Relaxed structures: Si0.8125Ge0.1875/Si0.0625Ge0.90625Sn0.03125 on Si0.5Ge0.5(110)

Each layer is strained to the substrate's lattice, and an alloy is one quasirandom cell.

Bulk Si0.8125Ge0.1875, strained in its (110) plane (6 Ge and 26 Si atoms), relaxed in r2SCAN+rVV10:
32
Lattice="7.8362 0 0 0 11.082 0 0 0 7.6852" pbc="T T T"
Si 1.959 9.711 0.937
Si 3.926 11.054 0.937
Si 1.958 4.192 0.985
Si 5.877 4.167 0.958
Si 3.924 5.529 0.965
Si 7.829 5.53 0.957
Si 5.878 9.684 0.964
Si 7.83 11.054 0.984
Si -0.001 1.403 2.874
Ge 3.918 1.405 2.873
Si 1.935 2.791 2.878
Si 5.901 2.789 2.878
Si 3.946 6.907 2.876
Si 7.808 6.907 2.875
Ge 1.963 8.279 2.857
Si 5.874 8.278 2.857
Si 3.927 0.015 4.825
Si 7.829 0.015 4.779
Si 1.958 4.192 4.779
Si 5.877 4.167 4.806
Si 3.924 5.539 4.8
Si 7.829 5.54 4.808
Ge 1.959 9.718 4.829
Ge 5.878 9.688 4.799
Si 3.948 1.386 6.732
Ge 7.806 1.387 6.732
Ge 1.985 2.788 6.728
Si 5.853 2.788 6.729
Si 0 6.924 6.732
Si 3.918 6.923 6.732
Si 1.955 8.282 6.749
Si 5.881 8.28 6.748

A superlattice of the two layers (70 Ge, 56 Si and 2 Sn atoms), relaxed in r2SCAN:
128
Lattice="7.8362 0 0 0 11.082 0 0 0 31.5698" pbc="T T T"
Si 7.814 0.015 1
Si 5.882 4.138 1.005
Si 1.955 4.176 0.963
Si 3.942 5.481 0.985
Si 7.813 5.489 0.986
Si 5.88 9.71 0.965
Si 3.938 11.074 0.987
Si 1.954 9.819 1.07
Si 5.876 8.275 2.838
Ge 3.926 1.43 2.903
Si 7.828 1.428 2.893
Si 1.935 2.8 2.878
Si 5.902 2.795 2.928
Si 3.946 6.908 2.864
Si 7.809 6.908 2.874
Ge 1.961 8.279 2.888
Si 3.926 0.014 4.834
Si 7.831 0.012 4.779
Si 1.959 4.208 4.776
Si 5.876 4.192 4.828
Si 3.923 5.557 4.803
Si 7.831 5.555 4.816
Ge 5.877 9.687 4.789
Ge 1.96 9.713 4.859
Si 3.95 1.391 6.737
Ge 7.805 1.393 6.731
Ge 1.986 2.795 6.723
Si 5.852 2.797 6.736
Si 0.001 6.933 6.741
Si 3.918 6.932 6.739
Si 5.881 8.287 6.749
Si 1.956 8.288 6.775
Si 5.878 4.172 8.649
Si 7.829 5.534 8.644
Si 1.96 9.722 8.636
Si 3.927 11.063 8.629
Si 1.959 4.197 8.669
Si 3.926 5.534 8.652
Si 5.878 9.694 8.65
Si 7.83 11.063 8.673
Ge 1.963 8.285 10.548
Si 5.875 8.286 10.545
Si -0.001 1.41 10.564
Ge 3.919 1.413 10.564
Si 1.935 2.797 10.564
Si 5.902 2.794 10.564
Si 3.948 6.915 10.56
Si 7.808 6.914 10.56
Si 3.929 0.019 12.513
Si 7.829 0.019 12.47
Si 1.959 4.206 12.459
Si 5.877 4.177 12.482
Si 3.927 5.542 12.479
Si 7.828 5.542 12.486
Ge 1.96 9.73 12.514
Ge 5.878 9.696 12.492
Si 3.947 1.409 14.399
Ge 7.808 1.409 14.408
Ge 1.986 2.79 14.394
Si 5.853 2.788 14.386
Si 0.002 6.938 14.391
Si 3.917 6.939 14.394
Si 1.956 8.271 14.404
Si 5.882 8.269 14.427
Ge 3.922 0.013 16.348
Ge 5.876 4.15 16.35
Ge 1.961 9.663 16.34
Ge 7.835 0.012 16.413
Ge 1.96 4.156 16.414
Ge 3.921 5.582 16.38
Ge 7.833 5.579 16.366
Ge 5.878 9.658 16.386
Ge 5.905 2.759 18.349
Ge 3.934 1.366 18.377
Si 7.822 1.368 18.389
Ge 1.933 2.744 18.412
Ge 3.927 6.919 18.42
Ge 7.828 6.921 18.409
Ge 1.962 8.327 18.365
Ge 5.875 8.351 18.452
Ge 1.951 9.773 20.298
Ge 3.962 0.017 20.403
Ge 7.787 0.042 20.385
Ge 1.954 4.119 20.431
Ge 5.882 4.085 20.386
Ge 3.936 5.505 20.407
Ge 7.818 5.515 20.406
Si 5.881 9.692 20.434
Ge 3.92 1.359 22.45
Ge 5.878 2.773 22.449
Ge 4.007 6.833 22.444
Ge 7.748 6.832 22.442
Sn 1.955 8.336 22.423
Ge 5.882 8.339 22.426
Ge 7.833 1.358 22.456
Ge 1.957 2.77 22.461
Ge 3.934 0.026 24.496
Ge 7.815 0.049 24.526
Ge 1.954 4.132 24.492
Ge 5.88 4.108 24.497
Ge 3.937 5.527 24.499
Ge 7.816 5.534 24.495
Ge 5.88 9.674 24.486
Ge 1.952 9.753 24.561
Ge 3.939 1.382 26.511
Si 7.816 1.383 26.511
Ge 1.932 2.749 26.516
Ge 5.905 2.761 26.511
Ge 3.925 6.91 26.515
Ge 7.828 6.911 26.516
Ge 1.959 8.318 26.502
Ge 5.876 8.34 26.536
Ge 1.952 9.752 28.441
Ge 3.959 0.009 28.519
Ge 7.791 0.032 28.489
Ge 1.954 4.121 28.539
Ge 5.881 4.103 28.529
Ge 3.932 5.52 28.524
Ge 7.822 5.528 28.53
Si 5.88 9.682 28.524
Ge 5.881 8.357 30.537
Ge 3.923 1.344 30.575
Ge 7.83 1.345 30.568
Ge 1.958 2.776 30.578
Ge 5.878 2.783 30.59
Ge 4.01 6.827 30.578
Ge 7.744 6.827 30.581
Sn 1.956 8.344 30.584
